Computed properties of TiMn2Te6 (P-3m1)

This crystal was derived from TiMn2S6 (P-3m1; itself a constructed crystal) by replacing S by Te.

Structure relaxed by rev-vdW-DF2 in the program VASP. Also run on that structure: the hybrid HSE06 (VASP) and mBEEF (VASP).

Computing times, on virtual CPUs of a shared Intel Xeon server
Method | k-points | One run
rev-vdW-DF2 (VASP) | 10×10×2 | not given
mBEEF (VASP) | 10×10×2 | not given
HSE06 (VASP) | 10×10×2 | not given
PBEsol+DMFT (w2dynamics) | 10×10×2 | 14 min on 8 CPUs
One run is the wall time to compute the 9-atom cell from scratch, at fixed geometry with those k-points, plus any analysis of its bands, orbitals and charges, which differs between methods. HSE06 (VASP) takes its exact exchange from every second k-point along each axis. DMFT's k-points and times are for primitive cells, which can have fewer atoms, and one run covers its bands and all the iterations of its loop.

The formation energy's elemental references include antiferromagnetic fcc Mn. The anisotropy is the energy with the spins across an axis, as a mean over such directions, less that with them along it. Here that axis is the crystal's main axis of symmetry. It is the spin-orbit part alone, with no dipolar or shape energy, for a perfectly ordered crystal at 0 K, from the magnetic force theorem on a finer k-mesh than the one listed (in the first method, 20×20×4). In tests on 17 metals, PBEsol gave the measured sign for 16, but came within a factor of two for only 10. A semiconductor whose gap it closes can get the wrong sign, as MnTe did. HSE06 tends to make a metal's bands too wide and its moments too large, so a GGA is often nearer to measurement. mBEEF is a meta-GGA that was fitted to molecules, solids and adsorption together. The spins were started parallel, and another order may lie lower.

The crystal is trigonal (P-3m1). Its primitive cell in extended XYZ format, in Å:
9
Lattice="3.7748 0 0 -1.8874 3.2691 0 0 0 18.577" pbc="T T T"
Te 0 2.179 1.709
Te 1.887 1.09 16.868
Te 0 2.179 7.786
Te 1.887 1.09 10.791
Te 0 2.179 13.834
Te 1.887 1.09 4.743
Ti 0 0 0
Mn 0 0 6.266
Mn 0 0 12.311

Property | Method and value
Formation energy (eV/atom) | rev-vdW-DF2 gives −0.364
Spin moment per atom (μB) | rev-vdW-DF2 gives 0.59, HSE06 gives 0.71, mBEEF gives 0.70
Volume per atom (Å³) | rev-vdW-DF2 gives 25.47
Magnetocrystalline anisotropy (positive for an easy axis), in meV/atom | rev-vdW-DF2 gives 0.395

It has no band gap in rev-vdW-DF2, and the states at the Fermi level are mainly Mn d and Te p. It has none in HSE06 either. Dynamical mean-field theory (PBEsol+DMFT in w2dynamics; U = 6 eV and J = 0.76 eV on Mn d; U = 3.7 eV and J = 0.57 eV on Ti d; a static U of 2 eV on Te p) describes the paramagnet at 600 K. Such results depend on U and J, and some true Mott insulators stay metals. The paramagnet is a metal whose carriers scatter strongly off the large moments of Mn, so no mass enhancement is given. It has unscreened d moments of up to 3.0 μB.